Relaxed structures from a DFT study of these cases:
- the reaction Ni(Me2amd)* + Cl* + H(Me2amd)(g) → Ni(Me2amd)2* + HCl(g) (Me2amd = N,N'-dimethylacetamidinate) at a top Ni atom (originally bonded to 5 Cl) on NiCl2(10-14)
- the reaction Ni(Me2amd)2* → Ni vacancy + Ni(Me2amd)2(g) (Me2amd = N,N'-dimethylacetamidinate) at a top Ni atom (originally bonded to 5 Cl) on NiCl2(10-14)
- a top Ni atom (originally bonded to 5 Cl) carrying 2 Me2amd (the surface has 2 Cl fewer; Me2amd = N,N'-dimethylacetamidinate) on NiCl2(10-14)
- a top Ni atom (originally bonded to 5 Cl) carrying 1 Me2amd (the surface has 1 Cl fewer; Me2amd = N,N'-dimethylacetamidinate) on NiCl2(10-14)
- the etch reaction NiCl2(s) + 2 H(Me2amd)(g) → Ni(Me2amd)2(g) + 2 HCl(g) (Me2amd = N,N'-dimethylacetamidinate) of bulk NiCl2 (R-3m)
- the reaction Ni* + 2 Cl* + 2 H(Me2amd)(g) → Ni vacancy + Ni(Me2amd)2(g) + 2 HCl(g) (Me2amd = N,N'-dimethylacetamidinate) at a top Ni atom (originally bonded to 5 Cl) on NiCl2(10-14)
- the reaction Ni* + 2 Cl* → Ni vacancy + NiCl2(g) at a top Ni atom (originally bonded to 5 Cl) on NiCl2(10-14)

They can include metastable forms and reference structures, such as a clean host or a free molecule. Learned potentials proposed many of the starting structures, and made any amorphous part.

A slab (C8Cl46H18N4Ni24, net moment 48 μB), relaxed in r2SCAN+rVV10 with the first 18 atoms held:
100
Lattice="12.4831 0 0 -4.6805 11.5724 0 0 0 27.5" pbc="T T F"
Cl 9.55 1.821 6
Cl 6.689 3.749 6
Cl 3.828 5.678 6
Cl 0.968 7.607 6
Cl -1.893 9.536 6
Cl 7.73 11.464 6
Cl 4.924 1.132 6.312
Cl 2.064 3.06 6.312
Cl -0.797 4.989 6.312
Cl 8.825 6.918 6.312
Cl 5.965 8.847 6.312
Cl 3.104 10.775 6.312
Ni 7.295 1.563 6.384
Ni 4.435 3.492 6.384
Ni 1.574 5.42 6.384
Ni -1.287 7.349 6.384
Ni 8.336 9.278 6.384
Ni 5.475 11.207 6.384
Ni 4.858 1.044 8.705
Cl 7.226 1.45 8.706
Ni 2.009 2.985 8.72
Cl 4.38 3.385 8.697
Ni -0.844 4.925 8.737
Cl 1.522 5.327 8.692
Ni 8.782 6.85 8.742
Cl -1.344 7.27 8.694
Cl 3.557 8.338 8.74
Ni 5.911 8.757 8.712
Cl 8.262 9.194 8.699
Cl 0.676 10.276 8.745
Ni 3.041 10.676 8.69
Cl 5.397 11.106 8.702
Cl 2.493 0.648 8.786
Cl -0.35 2.596 8.827
Cl 6.439 6.43 8.815
Cl 9.299 4.53 8.853
Cl 4.835 0.975 11.081
Cl 2.039 2.959 11.089
Cl -0.805 4.952 11.11
Cl 8.767 6.888 11.126
Ni 3.508 8.264 11.121
Cl 5.85 8.733 11.093
Ni 0.629 10.212 11.121
Cl 2.99 10.582 11.064
Ni 2.475 0.631 11.181
Ni -0.326 2.627 11.235
Cl 4.059 5.958 11.227
Ni 6.429 6.419 11.227
Cl 1.136 7.872 11.18
Cl -1.738 9.851 11.242
Ni 9.332 4.567 11.292
Cl 0.099 0.264 11.379
Cl 7 4.133 11.417
Cl 9.816 2.237 11.483
H 7.407 1.191 12.553
H 5.219 10.599 13.062
Ni 4.023 5.903 13.545
Ni 1.077 7.786 13.499
Cl 3.43 8.245 13.547
Cl 0.624 10.144 13.548
Cl 2.583 0.633 13.593
C 7.19 1.169 13.619
Cl -0.105 2.744 13.584
Cl 9.469 4.757 13.65
Cl 6.345 6.533 13.633
Ni -1.743 9.832 13.564
Ni 0.145 0.419 13.716
H 6.105 1.224 13.744
Ni 7.128 4.219 13.845
Ni 9.921 2.388 13.933
H 7.533 0.207 14.008
Cl 4.717 3.793 14.021
Cl 1.743 5.638 13.964
Cl -1.173 7.628 13.986
C 5.356 10.71 14.136
N 7.842 2.313 14.236
Cl 8.516 9.739 14.158
N 10.674 0.429 14.386
H 5.939 9.854 14.49
H 4.37 10.663 14.606
C 7.534 2.529 15.569
C 10.736 0.821 15.721
N 7.33 3.781 15.818
N 10.479 2.081 15.861
H 7.884 0.508 16.182
C 7.38 1.403 16.543
H 7.172 10.747 16.501
H 6.318 1.168 16.662
C 6.352 11.403 16.802
H -0.991 3.549 16.915
H 5.479 10.762 16.954
C 10.65 2.865 17.054
C 6.984 4.33 17.1
H 5.917 4.571 17.114
H 9.762 3.482 17.204
H 7.533 5.26 17.257
H 7.776 1.664 17.524
H 11.278 0.305 17.749
H 7.191 3.653 17.934
H 10.824 2.269 17.954

A molecule (C8H18N4Ni), relaxed in r2SCAN+rVV10:
31
C8H18N4Ni
Ni 0.008 0.002 0.001
N -1.105 0.951 1.204
C -1.084 2.271 1.774
C -1.171 -0.147 1.953
C -1.495 -0.179 3.411
N -0.837 -1.192 1.203
C -0.506 -2.48 1.754
H -1.218 3.007 0.982
H -0.138 2.5 2.286
H -1.896 2.415 2.495
H -2.27 0.548 3.652
H -1.829 -1.167 3.721
H -0.61 0.078 3.999
H -1.295 -2.851 2.417
H 0.436 -2.476 2.318
H -0.404 -3.198 0.941
N 1.117 -0.949 -1.204
C 1.079 -2.27 -1.774
C 1.174 0.148 -1.955
C 1.481 0.174 -3.418
N 0.852 1.194 -1.202
C 0.521 2.484 -1.749
H 1.246 -3.007 -0.988
H 1.864 -2.409 -2.524
H 0.116 -2.5 -2.249
H 1.771 1.17 -3.746
H 0.601 -0.13 -3.992
H 2.283 -0.525 -3.656
H 1.303 2.851 -2.422
H -0.429 2.486 -2.299
H 0.435 3.202 -0.934

A molecule (C8H18N4Ni, net moment 2 μB), relaxed in r2SCAN+rVV10:
31
C8H18N4Ni
Ni 0.053 -0.56 0.691
N 0.43 -1.179 -1.18
C 1.175 -0.86 -2.368
C -0.717 -1.836 -1.191
C -1.346 -2.444 -2.405
N -1.278 -1.862 0.017
C -2.609 -2.371 0.221
H 2.073 -0.312 -2.082
H 1.504 -1.755 -2.911
H 0.616 -0.23 -3.073
H -1.745 -3.434 -2.178
H -2.187 -1.829 -2.736
H -0.639 -2.525 -3.228
H -2.698 -3.433 -0.045
H -2.866 -2.283 1.276
H -3.373 -1.825 -0.35
N -0.386 1.4 0.777
C -1.179 2.438 0.179
C 0.734 1.618 1.442
C 1.3 2.966 1.763
N 1.335 0.475 1.779
C 2.642 0.459 2.38
H -2.044 1.983 -0.304
H -0.638 3.007 -0.589
H -1.564 3.155 0.916
H 1.552 3.031 2.823
H 2.227 3.123 1.206
H 0.607 3.765 1.513
H 2.673 1.003 3.334
H 3.42 0.888 1.733
H 2.926 -0.572 2.589
